Relaxed structures from a DFT study of HCHO adsorbed on Ir(111), with a quarter layer of O in fcc hollows (2×2)

They can include metastable forms and reference structures, such as a clean host or a free molecule. Learned potentials proposed many of the starting structures, and made any amorphous part.

A slab (CH2Ir64O5), relaxed in r2SCAN+rVV10 with the first 32 atoms held:
72
Lattice="10.8437 0 0 -5.4218 9.3909 0 0 0 25" pbc="T T F"
Ir 0 1.565 5
Ir 2.711 1.565 5
Ir 5.422 1.565 5
Ir 8.133 1.565 5
Ir -1.355 3.913 5
Ir 1.355 3.913 5
Ir 4.066 3.913 5
Ir 6.777 3.913 5
Ir -2.711 6.261 5
Ir 0 6.261 5
Ir 2.711 6.261 5
Ir 5.422 6.261 5
Ir -4.066 8.608 5
Ir -1.355 8.608 5
Ir 1.355 8.608 5
Ir 4.066 8.608 5
Ir 1.355 0.783 7.213
Ir 4.066 0.783 7.213
Ir 6.777 0.783 7.213
Ir 9.488 0.783 7.213
Ir 0 3.13 7.213
Ir 2.711 3.13 7.213
Ir 5.422 3.13 7.213
Ir 8.133 3.13 7.213
Ir -1.355 5.478 7.213
Ir 1.355 5.478 7.213
Ir 4.066 5.478 7.213
Ir 6.777 5.478 7.213
Ir -2.711 7.826 7.213
Ir 0 7.826 7.213
Ir 2.711 7.826 7.213
Ir 5.422 7.826 7.213
Ir 0.015 0.009 9.371
Ir 2.719 0.001 9.388
Ir 8.139 0.002 9.379
Ir 4.071 2.349 9.389
Ir 6.779 2.344 9.401
Ir -1.353 2.362 9.415
Ir 1.362 2.362 9.43
Ir -2.696 4.686 9.403
Ir -0.01 4.689 9.393
Ir 2.714 4.688 9.38
Ir 5.428 4.691 9.382
Ir -4.045 7.043 9.378
Ir -1.337 7.037 9.434
Ir 1.357 7.048 9.387
Ir 4.087 7.053 9.399
Ir 0.006 9.388 9.384
Ir 2.774 6.297 11.523
Ir 0.059 1.554 11.623
Ir 2.663 1.609 11.647
Ir 5.468 1.592 11.636
Ir 8.056 1.573 11.633
Ir 6.743 3.849 11.63
Ir -1.368 3.895 11.59
Ir 1.344 3.921 11.603
Ir 4.035 3.939 11.562
Ir 0.003 6.25 11.604
Ir -2.69 6.317 11.62
Ir 5.394 6.298 11.629
Ir -1.341 8.548 11.639
Ir -4.058 8.614 11.566
Ir 1.365 8.57 11.563
Ir 4.086 8.577 11.624
O 4.074 0.787 12.854
O 9.472 0.796 12.863
O 6.781 5.461 12.854
O 0.771 5.11 13.268
O -1.327 4.074 13.551
C -0.166 4.498 14.156
H 0.366 3.649 14.613
H -0.419 5.251 14.914

A slab (CH2Ir64O5), relaxed in r2SCAN+rVV10 with the first 32 atoms held:
72
Lattice="10.8437 0 0 -5.4218 9.3909 0 0 0 25" pbc="T T F"
Ir 0 1.565 5
Ir 2.711 1.565 5
Ir 5.422 1.565 5
Ir 8.133 1.565 5
Ir -1.355 3.913 5
Ir 1.355 3.913 5
Ir 4.066 3.913 5
Ir 6.777 3.913 5
Ir -2.711 6.261 5
Ir 0 6.261 5
Ir 2.711 6.261 5
Ir 5.422 6.261 5
Ir -4.066 8.608 5
Ir -1.355 8.608 5
Ir 1.355 8.608 5
Ir 4.066 8.608 5
Ir 1.355 0.783 7.213
Ir 4.066 0.783 7.213
Ir 6.777 0.783 7.213
Ir 9.488 0.783 7.213
Ir 0 3.13 7.213
Ir 2.711 3.13 7.213
Ir 5.422 3.13 7.213
Ir 8.133 3.13 7.213
Ir -1.355 5.478 7.213
Ir 1.355 5.478 7.213
Ir 4.066 5.478 7.213
Ir 6.777 5.478 7.213
Ir -2.711 7.826 7.213
Ir 0 7.826 7.213
Ir 2.711 7.826 7.213
Ir 5.422 7.826 7.213
Ir 1.359 2.346 9.404
Ir 4.071 2.348 9.382
Ir 6.782 2.343 9.398
Ir -1.352 2.35 9.38
Ir -2.703 4.691 9.38
Ir -0.001 4.691 9.38
Ir 2.719 4.691 9.374
Ir 5.423 4.692 9.382
Ir -4.062 7.044 9.382
Ir -1.349 7.041 9.397
Ir 1.359 7.049 9.4
Ir 4.068 7.042 9.399
Ir -5.414 9.386 9.374
Ir -2.709 9.386 9.381
Ir 0.012 9.384 9.397
Ir 2.707 9.385 9.401
Ir 0.052 1.594 11.634
Ir 2.651 1.6 11.636
Ir 5.477 1.616 11.626
Ir 8.081 1.611 11.626
Ir -1.352 3.911 11.561
Ir 1.357 3.853 11.634
Ir 4.067 3.911 11.559
Ir 6.778 3.853 11.631
Ir -2.659 6.29 11.631
Ir -0.066 6.283 11.626
Ir 2.775 6.275 11.616
Ir 5.37 6.291 11.633
Ir -1.371 8.535 11.626
Ir 4.085 8.546 11.616
Ir -4.065 8.609 11.559
Ir 1.361 8.606 11.624
O 4.074 0.778 12.827
O 9.474 0.777 12.849
O 1.353 5.494 12.85
O 6.779 5.477 12.846
O 1.282 8.646 13.745
H 2.989 7.657 14.21
C 2.082 8.179 14.542
H 1.87 8.294 15.611

A slab (CH2Ir64O5), relaxed in r2SCAN+rVV10 with the first 32 atoms held:
72
Lattice="10.8437 0 0 -5.4218 9.3909 0 0 0 25" pbc="T T F"
Ir 0 1.565 5
Ir 2.711 1.565 5
Ir 5.422 1.565 5
Ir 8.133 1.565 5
Ir -1.355 3.913 5
Ir 1.355 3.913 5
Ir 4.066 3.913 5
Ir 6.777 3.913 5
Ir -2.711 6.261 5
Ir 0 6.261 5
Ir 2.711 6.261 5
Ir 5.422 6.261 5
Ir -4.066 8.608 5
Ir -1.355 8.608 5
Ir 1.355 8.608 5
Ir 4.066 8.608 5
Ir 1.355 0.783 7.213
Ir 4.066 0.783 7.213
Ir 6.777 0.783 7.213
Ir 9.488 0.783 7.213
Ir 0 3.13 7.213
Ir 2.711 3.13 7.213
Ir 5.422 3.13 7.213
Ir 8.133 3.13 7.213
Ir -1.355 5.478 7.213
Ir 1.355 5.478 7.213
Ir 4.066 5.478 7.213
Ir 6.777 5.478 7.213
Ir -2.711 7.826 7.213
Ir 0 7.826 7.213
Ir 2.711 7.826 7.213
Ir 5.422 7.826 7.213
Ir 1.354 2.348 9.421
Ir 4.067 2.35 9.385
Ir 6.782 2.345 9.401
Ir -1.351 2.358 9.398
Ir -2.69 4.686 9.406
Ir -0.004 4.7 9.43
Ir 2.698 4.68 9.41
Ir 5.424 4.687 9.382
Ir -4.056 7.035 9.381
Ir -1.361 7.045 9.408
Ir 1.355 7.043 9.386
Ir 4.076 7.043 9.404
Ir -5.413 9.389 9.368
Ir -2.706 9.386 9.38
Ir 0.006 9.386 9.38
Ir 2.709 9.384 9.383
Ir 2.735 6.277 11.546
Ir 0.041 1.526 11.589
Ir 2.682 1.571 11.623
Ir 5.468 1.594 11.634
Ir 8.073 1.585 11.629
Ir 6.766 3.845 11.631
Ir -1.333 3.912 11.615
Ir 1.359 3.903 11.614
Ir 4.039 3.93 11.561
Ir -2.685 6.301 11.62
Ir 0.002 6.303 11.599
Ir 5.377 6.289 11.634
Ir -4.065 8.599 11.56
Ir -1.366 8.579 11.622
Ir 1.367 8.581 11.555
Ir 4.078 8.564 11.631
O 4.084 0.791 12.873
O 9.472 0.79 12.869
O 6.776 5.457 12.853
H -0.018 6.393 13.185
O -1.149 3.847 13.683
O 1.121 3.841 13.701
C -0.018 3.825 14.238
H -0.028 3.783 15.333

A slab (CH2Ir64O5), relaxed in rev-vdW-DF2 with the first 32 atoms held:
72
Lattice="10.9141 0 0 -5.4571 9.4519 0 0 0 25.1625" pbc="T T F"
Ir 0 1.575 5.032
Ir 2.729 1.575 5.032
Ir 5.457 1.575 5.032
Ir 8.186 1.575 5.032
Ir -1.364 3.938 5.032
Ir 1.364 3.938 5.032
Ir 4.092 3.938 5.032
Ir 6.821 3.938 5.032
Ir -2.729 6.302 5.032
Ir 0 6.302 5.032
Ir 2.729 6.302 5.032
Ir 5.457 6.302 5.032
Ir -4.092 8.664 5.032
Ir -1.364 8.664 5.032
Ir 1.364 8.664 5.032
Ir 4.092 8.664 5.032
Ir 1.364 0.788 7.26
Ir 4.092 0.788 7.26
Ir 6.821 0.788 7.26
Ir 9.55 0.788 7.26
Ir 0 3.15 7.26
Ir 2.729 3.15 7.26
Ir 5.457 3.15 7.26
Ir 8.186 3.15 7.26
Ir -1.364 5.514 7.26
Ir 1.364 5.514 7.26
Ir 4.092 5.514 7.26
Ir 6.821 5.514 7.26
Ir -2.729 7.877 7.26
Ir 0 7.877 7.26
Ir 2.729 7.877 7.26
Ir 5.457 7.877 7.26
Ir -1.361 2.363 9.439
Ir 4.097 2.363 9.44
Ir -2.723 4.718 9.434
Ir 2.733 4.725 9.436
Ir 5.453 4.722 9.442
Ir 6.819 7.091 9.435
Ir -5.451 9.448 9.436
Ir 0.014 9.451 9.447
Ir 2.729 9.45 9.445
Ir 1.368 2.362 9.461
Ir 6.825 2.359 9.459
Ir 0.002 4.754 9.491
Ir -1.362 7.088 9.471
Ir 1.372 7.098 9.45
Ir 4.094 7.089 9.461
Ir -2.698 9.434 9.491
Ir -1.38 3.914 11.633
Ir 4.086 3.934 11.631
Ir -4.122 8.658 11.633
Ir 0.041 1.597 11.702
Ir 2.644 1.619 11.705
Ir 5.511 1.631 11.693
Ir 8.114 1.594 11.701
Ir 1.359 3.844 11.705
Ir 6.814 3.879 11.705
Ir -2.754 6.287 11.672
Ir 2.801 6.322 11.693
Ir 5.398 6.325 11.707
Ir 4.074 8.602 11.696
Ir 1.354 8.655 11.703
Ir -0.108 6.308 11.764
Ir -1.421 8.566 11.763
O 4.075 0.836 12.894
O 9.544 0.788 12.928
O 1.396 5.472 12.895
O 6.791 5.494 12.957
O -0.499 7.587 13.465
C 0.717 8.297 13.669
H 1.428 7.656 14.212
H 0.506 9.237 14.202

A slab (CH2Ir64O5), relaxed in vdW-DF2 with the first 32 atoms held:
72
Lattice="11.2731 0 0 -5.6365 9.7628 0 0 0 25.99" pbc="T T F"
Ir 0 1.627 5.198
Ir 2.818 1.627 5.198
Ir 5.637 1.627 5.198
Ir 8.455 1.627 5.198
Ir -1.409 4.068 5.198
Ir 1.409 4.068 5.198
Ir 4.227 4.068 5.198
Ir 7.045 4.068 5.198
Ir -2.818 6.509 5.198
Ir 0 6.509 5.198
Ir 2.818 6.509 5.198
Ir 5.637 6.509 5.198
Ir -4.227 8.949 5.198
Ir -1.409 8.949 5.198
Ir 1.409 8.949 5.198
Ir 4.227 8.949 5.198
Ir 1.409 0.814 7.499
Ir 4.227 0.814 7.499
Ir 7.045 0.814 7.499
Ir 9.864 0.814 7.499
Ir 0 3.254 7.499
Ir 2.818 3.254 7.499
Ir 5.637 3.254 7.499
Ir 8.455 3.254 7.499
Ir -1.409 5.695 7.499
Ir 1.409 5.695 7.499
Ir 4.227 5.695 7.499
Ir 7.045 5.695 7.499
Ir -2.818 8.136 7.499
Ir 0 8.136 7.499
Ir 2.818 8.136 7.499
Ir 5.637 8.136 7.499
Ir -1.406 2.438 9.738
Ir 4.23 2.439 9.74
Ir -2.812 4.872 9.731
Ir 2.823 4.882 9.735
Ir 5.63 4.877 9.742
Ir 7.041 7.324 9.733
Ir -5.63 9.759 9.735
Ir 0.022 9.76 9.748
Ir 8.456 0 9.751
Ir 1.41 2.441 9.765
Ir 7.048 2.438 9.763
Ir 0 4.923 9.806
Ir -1.411 7.322 9.775
Ir 1.418 7.336 9.751
Ir 4.226 7.325 9.763
Ir -2.777 9.739 9.808
Ir -1.428 4.034 12.006
Ir 4.216 4.061 11.999
Ir -4.266 8.943 12.006
Ir 0.074 1.666 12.101
Ir 2.686 1.691 12.109
Ir 5.721 1.705 12.088
Ir 8.334 1.674 12.108
Ir 1.397 3.926 12.109
Ir 7.038 3.971 12.114
Ir -2.833 6.498 12.068
Ir 2.925 6.546 12.086
Ir 5.54 6.553 12.119
Ir 4.206 8.832 12.105
Ir 1.392 8.935 12.096
Ir -0.167 6.517 12.154
Ir -1.493 8.805 12.152
O 9.848 0.809 13.246
O 4.205 0.855 13.205
O 1.431 5.656 13.205
O 7.001 5.67 13.308
O -0.491 7.853 13.923
C 0.732 8.565 14.114
H 1.451 7.932 14.637
H 0.537 9.505 14.632

A slab (CH2Ir64O5), relaxed in RPBE with the first 32 atoms held:
72
Lattice="10.9911 0 0 -5.4956 9.5186 0 0 0 25.34" pbc="T T F"
Ir 0 1.586 5.068
Ir 2.748 1.586 5.068
Ir 5.496 1.586 5.068
Ir 8.244 1.586 5.068
Ir -1.373 3.966 5.068
Ir 1.373 3.966 5.068
Ir 4.121 3.966 5.068
Ir 6.869 3.966 5.068
Ir -2.748 6.346 5.068
Ir 0 6.346 5.068
Ir 2.748 6.346 5.068
Ir 5.496 6.346 5.068
Ir -4.121 8.725 5.068
Ir -1.373 8.725 5.068
Ir 1.373 8.725 5.068
Ir 4.121 8.725 5.068
Ir 1.373 0.794 7.311
Ir 4.121 0.794 7.311
Ir 6.869 0.794 7.311
Ir 9.617 0.794 7.311
Ir 0 3.173 7.311
Ir 2.748 3.173 7.311
Ir 5.496 3.173 7.311
Ir 8.244 3.173 7.311
Ir -1.373 5.553 7.311
Ir 1.373 5.553 7.311
Ir 4.121 5.553 7.311
Ir 6.869 5.553 7.311
Ir -2.748 7.932 7.311
Ir 0 7.932 7.311
Ir 2.748 7.932 7.311
Ir 5.496 7.932 7.311
Ir -1.371 2.379 9.502
Ir 1.378 2.378 9.524
Ir 4.126 2.38 9.502
Ir 6.874 2.374 9.524
Ir -2.741 4.751 9.496
Ir 2.753 4.759 9.498
Ir 5.491 4.755 9.504
Ir -1.37 7.138 9.539
Ir 1.382 7.149 9.515
Ir 4.122 7.139 9.526
Ir 6.867 7.141 9.498
Ir -5.49 9.514 9.499
Ir 0.015 9.517 9.511
Ir 2.747 9.515 9.509
Ir 0.001 4.789 9.556
Ir -2.716 9.498 9.556
Ir -1.391 3.942 11.708
Ir 4.114 3.961 11.705
Ir -4.152 8.718 11.708
Ir 0.041 1.608 11.782
Ir 2.657 1.632 11.785
Ir 5.55 1.645 11.774
Ir 8.169 1.605 11.783
Ir 1.367 3.866 11.785
Ir 6.862 3.906 11.786
Ir -2.775 6.33 11.752
Ir 2.823 6.365 11.774
Ir 5.436 6.369 11.789
Ir 1.362 8.715 11.795
Ir 4.102 8.661 11.778
Ir -0.111 6.354 11.852
Ir -1.431 8.625 11.851
O 9.613 0.795 13.02
O 4.096 0.85 12.981
O 1.408 5.5 12.982
O 6.837 5.531 13.05
O -0.498 7.643 13.582
C 0.726 8.355 13.775
H 1.439 7.718 14.316
H 0.524 9.294 14.309

A slab (CH2Ir64O5), relaxed in rev-vdW-DF2 with the first 32 atoms held:
72
Lattice="10.9141 0 0 -5.4571 9.4519 0 0 0 25.1625" pbc="T T F"
Ir 0 1.575 5.032
Ir 2.729 1.575 5.032
Ir 5.457 1.575 5.032
Ir 8.186 1.575 5.032
Ir -1.364 3.938 5.032
Ir 1.364 3.938 5.032
Ir 4.092 3.938 5.032
Ir 6.821 3.938 5.032
Ir -2.729 6.302 5.032
Ir 0 6.302 5.032
Ir 2.729 6.302 5.032
Ir 5.457 6.302 5.032
Ir -4.092 8.664 5.032
Ir -1.364 8.664 5.032
Ir 1.364 8.664 5.032
Ir 4.092 8.664 5.032
Ir 1.364 0.788 7.26
Ir 4.092 0.788 7.26
Ir 6.821 0.788 7.26
Ir 9.55 0.788 7.26
Ir 0 3.15 7.26
Ir 2.729 3.15 7.26
Ir 5.457 3.15 7.26
Ir 8.186 3.15 7.26
Ir -1.364 5.514 7.26
Ir 1.364 5.514 7.26
Ir 4.092 5.514 7.26
Ir 6.821 5.514 7.26
Ir -2.729 7.877 7.26
Ir 0 7.877 7.26
Ir 2.729 7.877 7.26
Ir 5.457 7.877 7.26
Ir 4.093 2.365 9.446
Ir 5.459 4.719 9.443
Ir -4.083 7.08 9.442
Ir 1.363 7.088 9.446
Ir -2.724 9.448 9.442
Ir 0.005 9.447 9.442
Ir 2.727 9.446 9.444
Ir -5.45 9.451 9.43
Ir -1.361 2.374 9.459
Ir 1.363 2.363 9.486
Ir 6.825 2.36 9.466
Ir -2.708 4.716 9.468
Ir -0.004 4.731 9.491
Ir 2.712 4.711 9.47
Ir -1.371 7.092 9.473
Ir 4.103 7.089 9.467
Ir 4.065 3.957 11.634
Ir 2.751 6.317 11.622
Ir 1.375 8.638 11.63
Ir -4.092 8.656 11.635
Ir 0.038 1.536 11.662
Ir 2.703 1.579 11.695
Ir 5.5 1.603 11.707
Ir 8.13 1.593 11.702
Ir -1.342 3.939 11.69
Ir 1.369 3.93 11.69
Ir 6.809 3.876 11.703
Ir -2.709 6.34 11.691
Ir 0.003 6.345 11.67
Ir 5.417 6.326 11.706
Ir -1.375 8.638 11.694
Ir 4.103 8.621 11.704
O 6.82 5.492 12.947
O 4.111 0.797 12.963
O 9.534 0.793 12.958
H -0.017 6.444 13.271
O -1.157 3.884 13.773
O 1.129 3.876 13.792
C -0.018 3.865 14.331
H -0.029 3.828 15.434

A slab (CH2Ir64O5), relaxed in vdW-DF2 with the first 32 atoms held:
72
Lattice="11.2731 0 0 -5.6365 9.7628 0 0 0 25.99" pbc="T T F"
Ir 0 1.627 5.198
Ir 2.818 1.627 5.198
Ir 5.637 1.627 5.198
Ir 8.455 1.627 5.198
Ir -1.409 4.068 5.198
Ir 1.409 4.068 5.198
Ir 4.227 4.068 5.198
Ir 7.045 4.068 5.198
Ir -2.818 6.509 5.198
Ir 0 6.509 5.198
Ir 2.818 6.509 5.198
Ir 5.637 6.509 5.198
Ir -4.227 8.949 5.198
Ir -1.409 8.949 5.198
Ir 1.409 8.949 5.198
Ir 4.227 8.949 5.198
Ir 1.409 0.814 7.499
Ir 4.227 0.814 7.499
Ir 7.045 0.814 7.499
Ir 9.864 0.814 7.499
Ir 0 3.254 7.499
Ir 2.818 3.254 7.499
Ir 5.637 3.254 7.499
Ir 8.455 3.254 7.499
Ir -1.409 5.695 7.499
Ir 1.409 5.695 7.499
Ir 4.227 5.695 7.499
Ir 7.045 5.695 7.499
Ir -2.818 8.136 7.499
Ir 0 8.136 7.499
Ir 2.818 8.136 7.499
Ir 5.637 8.136 7.499
Ir 0.011 0 9.732
Ir 4.227 2.441 9.747
Ir 5.64 4.875 9.746
Ir -4.215 7.309 9.748
Ir 1.402 7.321 9.745
Ir -2.813 9.758 9.744
Ir 0.006 9.758 9.74
Ir 2.817 9.759 9.745
Ir 1.404 2.442 9.789
Ir 7.047 2.439 9.774
Ir -1.407 2.452 9.766
Ir -2.794 4.869 9.778
Ir -0.011 4.893 9.797
Ir 2.797 4.861 9.774
Ir -1.419 7.327 9.771
Ir 4.239 7.327 9.77
Ir 4.192 4.088 12.006
Ir 2.84 6.525 11.998
Ir -4.225 8.931 12.008
Ir 1.424 8.917 12.001
Ir 0.087 1.593 12.055
Ir 2.742 1.655 12.099
Ir 5.709 1.67 12.115
Ir 8.348 1.666 12.111
Ir 7.028 3.947 12.112
Ir -1.381 4.068 12.067
Ir 1.413 4.054 12.074
Ir -2.734 6.581 12.097
Ir 0.006 6.566 12.076
Ir 5.53 6.563 12.114
Ir -1.415 8.876 12.101
Ir 4.233 8.852 12.114
O 7.045 5.676 13.236
O 4.238 0.825 13.294
O 9.837 0.822 13.277
H 0.061 6.624 13.686
O -1.167 3.998 14.222
O 1.132 4.011 14.252
C -0.024 3.986 14.787
H -0.04 3.946 15.882

A slab (CH2Ir64O5), relaxed in RPBE with the first 32 atoms held:
72
Lattice="10.9911 0 0 -5.4956 9.5186 0 0 0 25.34" pbc="T T F"
Ir 0 1.586 5.068
Ir 2.748 1.586 5.068
Ir 5.496 1.586 5.068
Ir 8.244 1.586 5.068
Ir -1.373 3.966 5.068
Ir 1.373 3.966 5.068
Ir 4.121 3.966 5.068
Ir 6.869 3.966 5.068
Ir -2.748 6.346 5.068
Ir 0 6.346 5.068
Ir 2.748 6.346 5.068
Ir 5.496 6.346 5.068
Ir -4.121 8.725 5.068
Ir -1.373 8.725 5.068
Ir 1.373 8.725 5.068
Ir 4.121 8.725 5.068
Ir 1.373 0.794 7.311
Ir 4.121 0.794 7.311
Ir 6.869 0.794 7.311
Ir 9.617 0.794 7.311
Ir 0 3.173 7.311
Ir 2.748 3.173 7.311
Ir 5.496 3.173 7.311
Ir 8.244 3.173 7.311
Ir -1.373 5.553 7.311
Ir 1.373 5.553 7.311
Ir 4.121 5.553 7.311
Ir 6.869 5.553 7.311
Ir -2.748 7.932 7.311
Ir 0 7.932 7.311
Ir 2.748 7.932 7.311
Ir 5.496 7.932 7.311
Ir 0.007 0 9.493
Ir -1.37 2.393 9.525
Ir 4.122 2.382 9.509
Ir 6.874 2.377 9.532
Ir -2.725 4.749 9.534
Ir 2.731 4.744 9.536
Ir 5.498 4.751 9.506
Ir -4.111 7.13 9.505
Ir -1.381 7.142 9.537
Ir 1.373 7.139 9.509
Ir 4.133 7.139 9.531
Ir -2.743 9.515 9.505
Ir 0.005 9.515 9.504
Ir 2.746 9.513 9.506
Ir 1.372 2.381 9.554
Ir -0.004 4.765 9.559
Ir 0.036 1.542 11.741
Ir 4.093 3.986 11.71
Ir 2.773 6.364 11.698
Ir -4.121 8.717 11.709
Ir 1.386 8.699 11.705
Ir 2.724 1.588 11.774
Ir 5.539 1.615 11.789
Ir 8.187 1.604 11.783
Ir 6.857 3.904 11.785
Ir -1.347 3.969 11.78
Ir 1.379 3.957 11.777
Ir -2.73 6.386 11.771
Ir 0.002 6.395 11.75
Ir 5.455 6.372 11.787
Ir -1.386 8.703 11.774
Ir 4.133 8.68 11.784
O 9.598 0.791 13.05
O 6.865 5.532 13.039
O 4.141 0.803 13.058
H -0.016 6.518 13.344
O -1.154 3.926 13.901
O 1.145 3.914 13.919
C -0.008 3.911 14.455
H -0.019 3.886 15.56
